Relaxed structures: Pm-3m YMg(110) on Fm-3m Cu(111)

4 cells of YMg(110) on 15 of Cu(111), with [1-11] along [2-31]; the film is strained by +1.6% and −0.4% in the plane and −0.3% along its normal. The learned potential PET-MAD placed the film on the substrate, for up to three pairs of terminations. DFT then relaxed up to 6 Å on each side of the interface, with the rest of the substrate held and the rest of the film rigid, and the same atoms of each slab alone.

The interface (90 Cu, 20 Mg and 20 Y atoms), relaxed in r2SCAN+rVV10:
130
Lattice="-1.262 6.5574 0 -12.6197 0 0 0 0 38.4" pbc="T T F"
Cu -11.357 0.724 7.578
Cu -8.833 0.724 7.578
Cu -6.309 0.724 7.578
Cu -3.785 0.724 7.578
Cu -1.261 0.724 7.578
Cu -12.619 2.909 7.578
Cu -10.095 2.909 7.578
Cu -7.571 2.909 7.578
Cu -5.047 2.909 7.578
Cu -2.523 2.909 7.578
Cu -11.357 5.095 7.578
Cu -8.833 5.095 7.578
Cu -6.309 5.095 7.578
Cu -3.785 5.095 7.578
Cu -1.261 5.095 7.578
Cu -12.62 1.452 9.605
Cu -10.096 1.452 9.605
Cu -7.572 1.452 9.605
Cu -5.048 1.452 9.605
Cu -2.524 1.452 9.605
Cu -11.358 3.638 9.605
Cu -8.834 3.638 9.605
Cu -6.31 3.638 9.605
Cu -3.786 3.638 9.605
Cu -1.262 3.638 9.605
Cu -12.62 5.824 9.605
Cu -10.096 5.824 9.605
Cu -7.572 5.824 9.605
Cu -5.048 5.824 9.605
Cu -2.524 5.824 9.605
Cu -12.615 0.002 11.638
Cu -10.091 0.002 11.638
Cu -7.567 0.002 11.638
Cu -5.043 0.002 11.638
Cu -2.519 0.002 11.638
Cu -11.353 2.188 11.638
Cu -8.829 2.188 11.638
Cu -6.305 2.188 11.638
Cu -3.781 2.188 11.638
Cu -1.257 2.188 11.638
Cu -12.615 4.374 11.638
Cu -10.091 4.374 11.638
Cu -7.567 4.374 11.638
Cu -5.043 4.374 11.638
Cu -2.519 4.374 11.638
Cu -11.339 0.731 13.683
Cu -8.824 0.738 13.692
Cu -6.307 0.737 13.71
Cu -3.789 0.737 13.683
Cu -1.255 0.727 13.69
Cu -12.606 2.924 13.694
Cu -10.097 2.932 13.704
Cu -7.574 2.917 13.687
Cu -5.035 2.915 13.682
Cu -2.511 2.916 13.693
Cu -11.355 5.101 13.693
Cu -8.815 5.104 13.683
Cu -6.305 5.107 13.698
Cu -3.776 5.107 13.701
Cu -1.267 5.115 13.694
Cu -12.587 1.44 15.7
Cu -2.541 1.422 15.716
Cu -10.095 1.488 15.74
Cu -6.308 3.614 15.694
Cu -3.764 3.621 15.737
Cu -1.252 3.677 15.724
Cu -12.641 5.813 15.735
Cu -10.071 5.818 15.689
Cu -5.043 5.854 15.727
Cu -7.58 1.476 15.772
Cu -5.045 1.455 15.778
Cu -8.837 3.644 15.759
Cu -11.375 3.658 15.813
Cu -7.575 5.828 15.774
Cu -2.538 5.832 15.817
Cu -1.249 2.17 17.579
Cu -5.051 4.389 17.642
Cu -11.334 6.523 17.625
Cu -7.611 0.069 17.83
Cu -7.511 4.285 17.79
Cu -10.043 4.428 17.836
Cu -6.333 6.506 17.848
Cu -12.58 0.032 17.873
Cu -3.725 2.136 17.893
Cu -11.388 2.189 17.902
Cu -8.902 2.207 17.899
Cu -6.228 2.17 17.869
Cu -2.527 4.303 17.87
Cu -12.637 4.385 18.018
Cu -3.738 6.513 18.01
Y -10.351 0.447 20.2
Mg -4.057 0.569 20.182
Mg -7.512 2.12 20.163
Y -1.197 2.127 20.184
Mg -10.97 3.697 20.17
Y -4.667 3.818 20.2
Y -8.143 5.402 20.227
Mg -1.827 5.409 20.171
Mg -12.078 1.305 22.866
Y -5.781 1.327 22.891
Y -9.239 2.944 22.888
Mg -2.939 2.96 22.864
Y -12.712 4.58 22.876
Mg -6.404 4.603 22.892
Mg -9.874 6.226 22.891
Y -3.566 6.243 22.878
Y -10.347 0.495 25.554
Mg -4.038 0.495 25.554
Mg -7.508 2.135 25.554
Y -1.198 2.135 25.554
Mg -10.978 3.774 25.554
Y -4.669 3.774 25.554
Y -8.139 5.413 25.554
Mg -1.829 5.413 25.554
Mg -12.083 1.315 28.172
Mg -2.934 2.954 28.172
Mg -6.404 4.593 28.172
Mg -9.874 6.233 28.172
Y -5.777 1.313 28.261
Y -9.247 2.952 28.261
Y -12.717 4.592 28.261
Y -3.568 6.231 28.261
Y -10.352 0.49 30.752
Y -1.203 2.129 30.752
Y -4.673 3.768 30.752
Y -8.144 5.408 30.752
Mg -4.042 0.492 30.916
Mg -7.512 2.131 30.916
Mg -10.983 3.771 30.916
Mg -1.834 5.41 30.916

The strained slab of Pm-3m YMg(110) alone (20 Mg and 20 Y atoms), relaxed in r2SCAN+rVV10:
40
Lattice="-1.262 6.5574 0 -12.6197 0 0 0 0 24" pbc="T T F"
Mg -4.032 0.497 6.636
Mg -7.502 2.136 6.636
Mg -10.972 3.776 6.636
Mg -1.823 5.415 6.636
Y -10.342 0.495 6.805
Y -1.193 2.134 6.805
Y -4.663 3.773 6.805
Y -8.134 5.413 6.805
Y -5.766 1.318 9.291
Y -9.236 2.957 9.291
Y -12.707 4.597 9.291
Y -3.557 6.236 9.291
Mg -12.072 1.319 9.385
Mg -2.923 2.959 9.385
Mg -6.394 4.598 9.385
Mg -9.864 6.237 9.385
Y -10.337 0.501 12.002
Mg -4.027 0.501 12.002
Mg -7.497 2.14 12.002
Y -1.188 2.14 12.002
Mg -10.968 3.779 12.002
Y -4.658 3.779 12.002
Y -8.129 5.419 12.002
Mg -1.819 5.419 12.002
Mg -12.072 1.32 14.62
Mg -2.923 2.959 14.62
Mg -6.394 4.598 14.62
Mg -9.864 6.238 14.62
Y -5.766 1.318 14.708
Y -9.237 2.958 14.708
Y -12.707 4.597 14.708
Y -3.558 6.236 14.708
Y -10.342 0.495 17.2
Y -1.193 2.134 17.2
Y -4.663 3.774 17.2
Y -8.134 5.413 17.2
Mg -4.032 0.497 17.364
Mg -7.502 2.136 17.364
Mg -10.972 3.776 17.364
Mg -1.823 5.415 17.364
